Relaxed structures from a DFT study of interstitial Y in YSi (Cmcm)

They can include metastable forms and reference structures, such as a clean host or a free molecule. Learned potentials proposed many of the starting structures, and made any amorphous part.

A periodic cell (Si48Y49), relaxed in r2SCAN:
97
Lattice="-8.57 -10.5623 0 8.57 -10.5623 0 -8.57 0 11.5222" pbc="T T T"
Si -4.299 -6.064 0.945
Si 0.013 -6.064 0.945
Y -0.024 -19.633 0.98
Si -4.277 -16.658 0.999
Si -0.008 -16.657 0.999
Y 2.128 -14.346 0.972
Si 6.427 -11.355 0.958
Si -6.482 -11.333 0.996
Si -2.143 -11.292 1.008
Si 2.196 -11.333 0.996
Y 4.309 -9.07 0.98
Y -4.31 -9.049 0.972
Y 0.025 -9.049 0.972
Y -2.143 -3.792 0.955
Y 2.157 -3.783 0.972
Y -2.143 -14.5 1.36
Y -2.143 -6.766 2.848
Si -2.143 -20.366 2.903
Y -2.143 -17.383 2.943
Y -8.583 -12.058 2.89
Y -4.299 -12.052 2.874
Y 0.013 -12.052 2.874
Y 4.297 -12.058 2.89
Si -6.445 -9.767 2.897
Si 2.159 -9.767 2.898
Si -2.143 -9.733 2.898
Y -6.431 -6.784 2.875
Y 2.145 -6.784 2.875
Si -4.295 -4.493 2.867
Si 0.01 -4.493 2.867
Si -4.338 -15.102 2.965
Si 0.052 -15.102 2.965
Y -4.29 -19.66 4.815
Si -4.299 -16.68 4.848
Y -6.428 -14.365 4.801
Y -2.143 -14.39 4.83
Si -10.713 -11.38 4.817
Si -6.428 -11.37 4.801
Si -2.143 -11.38 4.785
Si 2.142 -11.37 4.801
Y -8.566 -9.098 4.815
Y -4.29 -9.098 4.787
Y 0.005 -9.098 4.787
Si -8.557 -6.118 4.848
Si -4.299 -6.118 4.753
Si 0.013 -6.118 4.753
Y -6.428 -3.803 4.801
Y -2.143 -3.828 4.771
Si -8.518 -15.102 6.637
Si -4.337 -4.54 6.636
Y -6.431 -17.346 6.727
Si -4.295 -15.055 6.734
Y -8.557 -12.052 6.728
Y -4.273 -12.058 6.711
Y -0.013 -12.058 6.711
Si -6.411 -9.767 6.704
Si -2.143 -9.804 6.699
Si 2.125 -9.767 6.704
Si -10.713 -9.733 6.704
Y -6.425 -6.784 6.727
Y -2.143 -6.82 6.658
Si -8.56 -4.493 6.734
Y -4.299 -1.49 6.728
Y -2.143 -17.328 6.754
Y -10.713 -14.499 8.242
Si -8.578 -16.657 8.602
Y -2.143 -14.354 8.646
Y -6.442 -14.346 8.63
Si -2.143 -11.355 8.643
Si -10.713 -11.293 8.594
Si -6.374 -11.333 8.606
Y -4.262 -9.07 8.622
Y -0.024 -9.07 8.622
Y -12.88 -9.048 8.63
Y -8.545 -9.049 8.63
Si -4.277 -6.095 8.602
Y -6.413 -3.783 8.63
Si -6.482 -0.771 8.606
Si -4.298 -16.626 8.657
Si -8.557 -6.063 8.657
Y -10.713 -17.251 10.562
Y -6.464 -17.291 10.562
Si -8.578 -15.056 10.562
Si -4.297 -15.029 10.562
Y -10.713 -13.266 10.562
Y -4.284 -12.025 10.562
Y -13.089 -11.869 10.562
Y -8.336 -11.869 10.562
Si -10.713 -9.779 10.562
Si -15.057 -9.694 10.562
Si -6.369 -9.694 10.562
Si -2.143 -9.726 10.562
Y -10.713 -6.757 10.562
Y -6.391 -6.729 10.562
Si -8.558 -4.466 10.562
Si -4.277 -4.494 10.562
Y -8.571 -1.463 10.562

A periodic cell (Si48Y49), relaxed in r2SCAN:
97
Lattice="-8.57 -10.5623 0 8.57 -10.5623 0 -8.57 0 11.5222" pbc="T T T"
Si 6.434 -11.345 0.944
Si 0.019 -6.058 0.929
Y 0.012 -19.643 0.958
Si -4.228 -16.631 0.997
Si -0.004 -16.644 0.962
Y -2.129 -14.376 0.981
Y 2.092 -14.332 0.978
Si -6.436 -11.363 0.974
Si -2.151 -11.421 1.046
Si 2.17 -11.364 0.969
Y 4.309 -9.085 0.963
Si -4.376 -6 1.022
Y -2.155 -3.772 0.976
Y 2.159 -3.805 0.958
Y -4.438 -9.037 1.114
Y 0.135 -9.158 1.159
Y -2.155 -6.78 2.799
Si -2.133 -20.335 2.873
Y -2.128 -17.343 2.899
Si -4.272 -15.055 2.9
Si -0.011 -15.073 2.899
Y -4.292 -12.073 2.917
Y 0 -12.071 2.923
Y -8.576 -12.048 2.87
Y 4.303 -12.049 2.881
Si -6.468 -9.784 2.925
Si -2.159 -9.801 2.867
Si 2.211 -9.787 2.929
Y -6.458 -6.767 2.904
Y 2.158 -6.766 2.875
Si -4.316 -4.458 2.899
Si 0.001 -4.444 2.893
Si -10.711 -11.374 4.75
Y -4.263 -19.646 4.812
Si -4.281 -16.643 4.811
Si -0.01 -16.643 4.833
Y -6.435 -14.364 4.788
Y -2.145 -14.373 4.83
Si -6.422 -11.394 4.797
Si -2.141 -11.374 4.845
Si 2.148 -11.395 4.799
Y -8.585 -9.086 4.813
Y -4.263 -9.084 4.784
Y -0.015 -9.086 4.783
Si -4.281 -6.081 4.786
Si -0.01 -6.081 4.763
Y -6.435 -3.802 4.809
Y -2.145 -3.811 4.765
Y -6.458 -17.33 6.692
Si -8.581 -15.073 6.697
Si -4.316 -15.02 6.697
Y -8.571 -12.071 6.673
Y -4.268 -12.048 6.716
Y -0.006 -12.048 6.726
Si -10.729 -9.8 6.728
Si -6.361 -9.787 6.668
Si -2.133 -9.772 6.723
Si 2.103 -9.784 6.672
Y -6.412 -6.766 6.722
Y -2.128 -6.78 6.697
Si -4.272 -4.492 6.697
Si -8.569 -4.444 6.703
Y -4.291 -1.511 6.679
Y -2.155 -17.342 6.797
Y -8.436 -9.158 8.44
Y -13.007 -9.038 8.483
Si -8.574 -16.644 8.634
Si -4.376 -16.563 8.573
Y -10.699 -14.375 8.616
Y -6.478 -14.331 8.618
Y -2.156 -14.334 8.62
Si -10.721 -11.419 8.552
Si -6.4 -11.364 8.627
Y -4.261 -9.085 8.634
Y 0.012 -9.081 8.639
Si -4.228 -6.069 8.599
Y -6.411 -3.805 8.638
Si -6.436 -0.801 8.622
Si -2.136 -11.344 8.653
Si -8.551 -6.058 8.668
Y -10.701 -17.329 10.559
Y -6.425 -17.323 10.559
Si -8.583 -15.045 10.559
Si -4.397 -14.953 10.559
Y -12.895 -12.077 10.56
Y -8.558 -12.038 10.56
Y -4.274 -12.044 10.559
Si -14.973 -9.774 10.559
Si -6.363 -9.781 10.559
Si -2.124 -9.768 10.559
Y -10.81 -9.514 10.561
Si -8.686 -7.603 10.56
Y -6.199 -6.73 10.559
Y -10.988 -6.42 10.558
Si -4.238 -4.468 10.559
Si -8.555 -4.438 10.559
Y -8.558 -1.475 10.559

A periodic cell (Si48Y49), relaxed in r2SCAN:
97
Lattice="-8.57 -10.5623 0 8.57 -10.5623 0 -8.57 0 11.5222" pbc="T T T"
Si -4.263 -16.647 0.939
Y -2.116 -14.365 0.94
Si -6.419 -11.385 0.907
Si -2.107 -11.385 0.907
Y -4.263 -9.095 0.925
Y 2.16 -3.803 0.94
Y 0.022 -19.632 0.955
Si 0.022 -16.637 0.955
Y 2.16 -14.365 0.969
Si 2.151 -11.385 1.002
Si 6.463 -11.385 1.002
Y 0.022 -9.07 0.955
Y 4.307 -9.095 0.984
Si -4.263 -6.085 0.97
Si 0.022 -6.074 0.955
Y -2.116 -3.803 0.969
Y -4.263 -12.088 2.812
Si -6.458 -9.807 2.79
Si -2.068 -9.807 2.79
Si -2.111 -20.322 2.888
Y -2.133 -17.325 2.865
Si -4.263 -15.071 2.853
Si 0.005 -15.034 2.858
Y -8.545 -12.051 2.88
Y 0.019 -12.051 2.88
Y 4.307 -12.033 2.908
Si 2.155 -9.76 2.888
Y -6.419 -6.757 2.882
Y -2.107 -6.757 2.882
Y 2.177 -6.762 2.865
Si 0.039 -4.472 2.858
Si -4.263 -4.438 2.858
Y -4.263 -9.204 4.394
Si -4.263 -5.998 4.749
Y -4.263 -19.622 4.8
Si -4.263 -16.622 4.797
Si -0.032 -16.601 4.76
Y -6.382 -14.338 4.776
Y -2.144 -14.338 4.776
Si -6.397 -11.362 4.756
Si -2.129 -11.362 4.756
Si -10.677 -11.331 4.811
Si 2.151 -11.331 4.811
Y -8.533 -9.051 4.784
Y 0.007 -9.051 4.784
Si 0.076 -6.038 4.76
Y -6.431 -3.753 4.784
Y -2.095 -3.753 4.784
Y -6.405 -17.292 6.716
Y -2.121 -17.292 6.716
Si -8.489 -14.961 6.716
Si -4.263 -14.993 6.716
Si -0.037 -14.961 6.716
Y -8.512 -11.996 6.716
Y -4.263 -11.956 6.716
Y -0.014 -11.996 6.716
Si -6.399 -9.761 6.716
Si -2.128 -9.761 6.716
Si -10.679 -9.734 6.716
Si 2.153 -9.734 6.716
Y -4.263 -7.974 6.716
Y -6.639 -6.574 6.716
Y -1.887 -6.574 6.716
Si -4.263 -4.483 6.716
Y -4.263 -1.461 6.716
Si -4.263 -16.622 8.634
Y -10.666 -14.316 8.648
Si -10.677 -11.331 8.621
Y -12.833 -9.059 8.631
Y -8.533 -9.051 8.648
Y 0.007 -9.051 8.648
Y -6.431 -3.753 8.648
Si -6.419 -0.768 8.621
Si -8.494 -16.601 8.672
Y -6.382 -14.338 8.656
Y -2.144 -14.338 8.656
Si -6.397 -11.362 8.675
Si -2.129 -11.362 8.675
Si -8.602 -6.038 8.672
Si -4.263 -5.998 8.683
Y -4.263 -9.204 9.037
Y -10.677 -17.319 10.55
Y -12.833 -12.033 10.524
Si -14.986 -9.76 10.543
Si -10.681 -9.76 10.543
Y -6.419 -6.757 10.55
Y -6.393 -17.325 10.566
Si -4.263 -15.071 10.579
Si -8.531 -15.034 10.573
Y -8.545 -12.051 10.551
Y -4.263 -12.088 10.62
Si -6.458 -9.807 10.642
Si -2.068 -9.807 10.642
Y -10.703 -6.763 10.566
Si -8.565 -4.472 10.573
Si -4.263 -4.438 10.574
Y -8.551 -1.488 10.551

A periodic cell (Si48Y49), relaxed in r2SCAN:
97
Lattice="-8.57 -10.5623 0 8.57 -10.5623 0 -8.57 0 11.5222" pbc="T T T"
Y 4.3 -9.096 0.935
Y 0.018 -19.64 0.962
Si -4.27 -16.69 0.985
Si 0.032 -16.657 0.984
Y -2.114 -14.372 0.961
Y 2.17 -14.366 0.977
Si 2.148 -11.369 0.954
Si 6.452 -11.369 0.954
Y 0.012 -9.078 0.962
Y -4.27 -9.041 1.031
Si -4.27 -6.058 0.99
Si -0.002 -6.094 0.984
Y -2.14 -3.804 0.977
Y 2.144 -3.809 0.961
Si -6.465 -11.322 1.052
Si -2.075 -11.322 1.052
Si -2.114 -20.306 2.84
Si 2.144 -9.743 2.84
Y -2.123 -17.326 2.874
Si 0.015 -15.055 2.888
Si -4.27 -15.043 2.872
Y -8.555 -12.059 2.888
Y 0.015 -12.059 2.888
Y -4.27 -12.033 2.918
Y 4.3 -12.033 2.858
Si -6.426 -9.743 2.935
Si -2.114 -9.743 2.936
Y -6.417 -6.764 2.902
Y -2.123 -6.764 2.902
Y 2.153 -6.764 2.874
Si -4.27 -4.481 2.904
Si 0.015 -4.492 2.888
Y -4.27 -19.603 4.745
Si -10.645 -11.322 4.723
Si 2.105 -11.321 4.723
Si -0.002 -16.657 4.791
Si -4.27 -16.62 4.786
Y -6.4 -14.366 4.798
Y -2.14 -14.366 4.798
Si -6.422 -11.369 4.821
Si -2.118 -11.369 4.821
Y -8.558 -9.078 4.814
Y -4.27 -9.096 4.841
Y 0.018 -9.078 4.814
Si -4.27 -6.128 4.791
Si 0.032 -6.094 4.791
Y -6.426 -3.809 4.815
Y -2.114 -3.81 4.815
Y -4.27 -1.362 6.328
Y -6.389 -17.353 6.709
Y -2.151 -17.354 6.709
Si -8.501 -15.09 6.693
Si -4.27 -15.069 6.73
Y -8.57 -12.078 6.717
Y -4.27 -12.069 6.734
Y 0.03 -12.078 6.717
Si -10.706 -9.766 6.689
Si -6.426 -9.798 6.744
Si -2.114 -9.798 6.744
Si 2.166 -9.766 6.689
Y -6.438 -6.813 6.717
Y -2.102 -6.813 6.717
Si -4.27 -4.568 6.681
Si -8.609 -4.528 6.693
Si -8.496 -16.73 8.649
Si -4.27 -16.698 8.649
Y -10.464 -14.554 8.649
Y -6.412 -14.399 8.649
Y -2.128 -14.399 8.649
Y -12.84 -13.155 8.649
Si -10.705 -11.368 8.649
Si -6.424 -11.395 8.649
Si -2.116 -11.395 8.649
Y -12.84 -9.173 8.649
Y -8.591 -9.133 8.649
Y -4.27 -9.104 8.649
Y 0.051 -9.133 8.649
Si -8.614 -6.167 8.649
Si -4.27 -6.082 8.649
Y -6.646 -3.992 8.649
Si -6.405 -0.805 8.649
Y -10.672 -17.375 10.581
Y -6.389 -17.353 10.589
Si -8.501 -15.09 10.605
Si -4.27 -15.069 10.568
Y -8.57 -12.078 10.581
Y -4.27 -12.069 10.564
Si -14.974 -9.766 10.609
Si -10.706 -9.766 10.609
Si -6.426 -9.798 10.554
Si -2.114 -9.798 10.554
Y -10.721 -6.791 10.589
Y -6.438 -6.813 10.581
Si -4.27 -4.568 10.617
Si -8.609 -4.528 10.605
Y -8.54 -1.516 10.581
Y -12.84 -11.924 10.97

A periodic cell (Si48Y49), relaxed in r2SCAN:
97
Lattice="-8.57 -10.5623 0 8.57 -10.5623 0 -8.57 0 11.5222" pbc="T T T"
Y -2.142 -14.391 0.94
Y 0.014 -19.658 0.964
Si -4.297 -16.662 0.971
Si 0.014 -16.662 0.971
Y 2.12 -14.345 0.953
Si -6.43 -11.378 0.967
Si -2.142 -11.433 1.04
Si 2.147 -11.378 0.967
Si 6.428 -11.365 0.957
Y 4.273 -9.095 0.964
Si -4.282 -6.053 0.967
Si -0.001 -6.054 0.967
Y -2.142 -3.762 0.976
Y 2.166 -3.783 0.953
Y -4.532 -9.042 1.133
Y 0.249 -9.042 1.133
Si -2.142 -9.738 2.812
Y -2.142 -6.791 2.813
Si -2.142 -20.312 2.863
Y -2.142 -17.319 2.875
Si -4.284 -15.049 2.877
Si 0.001 -15.049 2.877
Y -4.293 -12.06 2.926
Y 0.009 -12.06 2.926
Y -8.587 -12.048 2.885
Y 4.304 -12.048 2.885
Si -6.489 -9.808 2.942
Si 2.205 -9.808 2.942
Y -6.437 -6.761 2.881
Y 2.153 -6.761 2.881
Si -4.285 -4.48 2.879
Si 0.001 -4.48 2.879
Y -4.283 -19.606 4.781
Si -4.284 -16.617 4.795
Si 0 -16.617 4.795
Y -6.451 -14.359 4.802
Y -2.142 -14.352 4.804
Si -6.462 -11.4 4.83
Si -2.142 -11.39 4.835
Si 2.179 -11.4 4.83
Si -10.712 -11.298 4.79
Y -4.279 -9.1 4.786
Y -0.005 -9.101 4.786
Y -8.571 -9.044 4.781
Si -4.284 -6.103 4.767
Si 0.001 -6.104 4.767
Y -6.403 -3.796 4.802
Y -2.142 -3.822 4.803
Si -10.712 -9.581 6.599
Y -6.42 -17.326 6.692
Y -2.142 -17.226 6.725
Si -8.563 -15.137 6.691
Si -4.316 -14.99 6.701
Y -4.296 -12.032 6.721
Y 0.012 -12.032 6.721
Si -6.415 -9.775 6.689
Si -2.142 -9.798 6.723
Si 2.131 -9.775 6.689
Y -2.142 -6.866 6.66
Y -6.434 -6.764 6.692
Si -4.29 -4.574 6.691
Si -8.537 -4.427 6.701
Y -8.645 -12.023 6.754
Y -4.209 -1.461 6.753
Si -8.496 -16.765 8.644
Si -4.307 -16.518 8.603
Y -10.712 -14.923 8.64
Y -6.482 -14.342 8.632
Y -2.142 -14.292 8.607
Si -6.464 -11.338 8.637
Y -4.295 -9.114 8.642
Y 0.012 -9.114 8.642
Y -13.029 -8.886 8.56
Y -8.394 -8.886 8.56
Si -4.357 -6.202 8.644
Si -8.547 -5.956 8.603
Y -6.371 -3.78 8.632
Si -6.39 -0.776 8.637
Si -10.713 -12.498 8.65
Si -2.142 -11.351 8.651
Si -10.711 -10.35 8.794
Y -12.78 -11.991 10.536
Y -8.644 -11.991 10.535
Y -10.712 -6.413 10.509
Y -10.712 -17.426 10.626
Y -6.388 -17.336 10.571
Si -8.551 -15.13 10.579
Si -4.326 -14.978 10.555
Y -4.292 -12.037 10.555
Si -15.004 -9.78 10.566
Si -6.419 -9.781 10.566
Si -2.142 -9.797 10.568
Y -6.466 -6.773 10.571
Si -4.302 -4.567 10.579
Si -8.527 -4.415 10.555
Y -8.561 -1.475 10.555
Y -10.712 -9.075 11.122

A periodic cell (Si48Y49), relaxed in r2SCAN:
97
Lattice="-8.57 -10.5623 0 8.57 -10.5623 0 -8.57 0 11.5222" pbc="T T T"
Si -4.274 -16.673 0.948
Si -0.001 -16.673 0.948
Y 2.126 -14.363 0.947
Si 6.432 -11.363 0.936
Si -4.315 -6.058 0.935
Si 0.04 -6.058 0.935
Y -2.138 -3.793 0.932
Y 2.169 -3.801 0.947
Y -0.022 -19.66 0.97
Y -2.138 -14.508 0.967
Si -6.479 -11.39 0.971
Si 2.203 -11.39 0.971
Y 4.316 -9.098 0.971
Si -2.138 -11.76 1.075
Y -4.578 -9.031 1.079
Y 0.303 -9.031 1.079
Si -2.138 -9.797 2.748
Y -2.138 -6.82 2.754
Si -4.285 -4.499 2.846
Si 0.01 -4.499 2.847
Si -2.138 -20.369 2.881
Y -2.138 -17.363 2.886
Si -4.288 -15.081 2.884
Si 0.013 -15.081 2.884
Y -8.59 -12.08 2.874
Y -4.312 -12.077 2.885
Y 0.037 -12.077 2.885
Y 4.314 -12.08 2.874
Si -6.5 -9.814 2.93
Si 2.225 -9.814 2.93
Y -6.44 -6.779 2.866
Y 2.165 -6.779 2.866
Y -4.253 -9.098 4.739
Y -0.022 -9.098 4.739
Y -4.273 -19.654 4.805
Si -4.3 -16.651 4.793
Si 0.025 -16.651 4.793
Y -6.446 -14.38 4.777
Y -2.137 -14.385 4.799
Si -10.708 -11.436 4.759
Si -6.44 -11.418 4.798
Si -2.138 -11.359 4.775
Si 2.164 -11.419 4.798
Y -8.572 -9.091 4.805
Si -4.26 -6.098 4.75
Si -0.015 -6.098 4.75
Y -6.399 -3.818 4.777
Y -2.138 -3.834 4.756
Si -6.345 -9.803 6.639
Si 2.069 -9.803 6.639
Y -6.473 -17.316 6.688
Y -2.137 -17.277 6.675
Si -8.587 -15.051 6.69
Si -4.307 -15.048 6.699
Y -4.258 -12.062 6.678
Y -0.017 -12.062 6.678
Y -8.588 -12.035 6.722
Si -2.138 -9.78 6.688
Si -10.708 -9.734 6.657
Y -6.372 -6.754 6.688
Y -2.138 -6.777 6.692
Si -8.538 -4.486 6.699
Si -4.258 -4.489 6.69
Y -4.257 -1.472 6.722
Si -8.59 -16.636 8.614
Si -4.347 -16.601 8.601
Y -2.138 -14.351 8.598
Y -10.708 -14.33 8.619
Y -6.46 -14.338 8.616
Si -6.367 -11.386 8.617
Si -2.138 -11.358 8.613
Y -13.214 -9.07 8.594
Y -8.201 -9.07 8.594
Y -4.258 -9.091 8.612
Y -0.018 -9.091 8.612
Si -4.255 -6.074 8.614
Si -8.498 -6.038 8.601
Y -6.385 -3.775 8.616
Si -6.478 -0.823 8.617
Si -10.708 -11.098 8.688
Si -10.708 -8.493 8.71
Y -10.708 -17.349 10.53
Y -6.464 -17.32 10.54
Si -8.583 -15.06 10.54
Si -4.329 -15.023 10.527
Y -4.252 -12.063 10.539
Si -2.138 -9.781 10.545
Y -6.381 -6.757 10.54
Si -8.516 -4.461 10.527
Si -4.262 -4.498 10.54
Y -8.593 -1.501 10.539
Y -12.904 -12.063 10.573
Y -8.512 -12.063 10.573
Si -15.093 -9.814 10.584
Si -6.323 -9.814 10.584
Y -10.707 -6.511 10.556
Y -10.708 -9.545 11.121

A periodic cell (Si48Y49), relaxed in r2SCAN:
97
Lattice="-8.57 -10.5623 0 8.57 -10.5623 0 -8.57 0 11.5222" pbc="T T T"
Y 0.026 -19.685 0.934
Si -4.27 -16.681 0.934
Si 0.038 -16.681 0.934
Y -2.116 -14.391 0.934
Y 2.205 -14.419 0.934
Si -6.459 -11.454 0.934
Si 2.228 -11.454 0.934
Si -2.116 -11.368 0.934
Si 6.454 -11.422 0.934
Y -4.491 -9.277 0.934
Y 0.26 -9.278 0.934
Y 4.313 -9.123 0.934
Y -2.113 -7.878 0.934
Si -4.25 -6.092 0.933
Si 0.021 -6.091 0.933
Y -2.115 -3.897 0.934
Y 2.134 -3.856 0.934
Y -2.116 -17.356 2.849
Si -4.271 -15.084 2.839
Si 0.04 -15.084 2.839
Si -2.116 -20.355 2.853
Y -8.566 -12.077 2.874
Y -4.283 -12.099 2.866
Y 0.052 -12.099 2.866
Y 4.336 -12.078 2.874
Si -2.116 -9.854 2.901
Si -6.454 -9.814 2.89
Si 2.223 -9.815 2.89
Y -6.386 -6.802 2.866
Y 2.155 -6.802 2.866
Si -4.25 -4.491 2.893
Si 0.019 -4.49 2.893
Y -2.116 -6.648 3.255
Y -2.116 -14.382 4.742
Y -4.246 -19.652 4.784
Si -4.268 -16.655 4.762
Si 0.036 -16.655 4.761
Y -6.404 -14.364 4.769
Si -6.417 -11.381 4.792
Si -2.116 -11.414 4.792
Si 2.186 -11.381 4.791
Si -10.686 -11.344 4.797
Y -8.556 -9.09 4.784
Y -4.272 -9.096 4.768
Y 0.04 -9.096 4.768
Y -6.398 -3.802 4.769
Y -2.116 -3.765 4.837
Si -4.311 -6.046 4.859
Si 0.079 -6.045 4.859
Si -4.272 -15.029 6.647
Si -8.53 -4.467 6.647
Y -6.401 -17.345 6.695
Y -2.116 -17.319 6.665
Si -8.53 -15.03 6.742
Y -8.539 -12.05 6.709
Y -4.263 -12.05 6.681
Y 0.031 -12.05 6.681
Si -10.686 -9.767 6.711
Si -6.401 -9.778 6.695
Si -2.116 -9.767 6.679
Si 2.169 -9.778 6.695
Y -6.401 -6.783 6.695
Y -2.115 -6.757 6.725
Si -4.272 -4.467 6.742
Y -4.263 -1.488 6.709
Si -4.311 -16.608 8.53
Si -8.491 -6.045 8.53
Si -8.533 -16.655 8.629
Y -10.686 -14.382 8.648
Y -6.398 -14.364 8.621
Y -2.116 -14.327 8.552
Si -10.686 -11.414 8.598
Si -6.384 -11.381 8.598
Si -2.116 -11.344 8.593
Y -12.842 -9.096 8.621
Y -8.53 -9.096 8.622
Y -4.246 -9.09 8.606
Y 0.014 -9.09 8.605
Si -4.268 -6.092 8.628
Y -6.404 -3.802 8.62
Si -6.418 -0.818 8.598
Y -10.686 -6.648 10.135
Y -10.686 -17.355 10.541
Y -6.386 -17.364 10.524
Si -4.25 -15.052 10.497
Y -12.853 -12.099 10.524
Y -8.518 -12.099 10.524
Y -4.235 -12.077 10.516
Si -10.686 -9.854 10.489
Si -15.025 -9.814 10.5
Si -6.347 -9.814 10.5
Si -2.116 -9.793 10.537
Y -6.415 -6.802 10.524
Si -8.551 -4.49 10.496
Y -8.567 -1.515 10.516
Si -8.53 -15.084 10.551
Si -4.271 -4.522 10.551
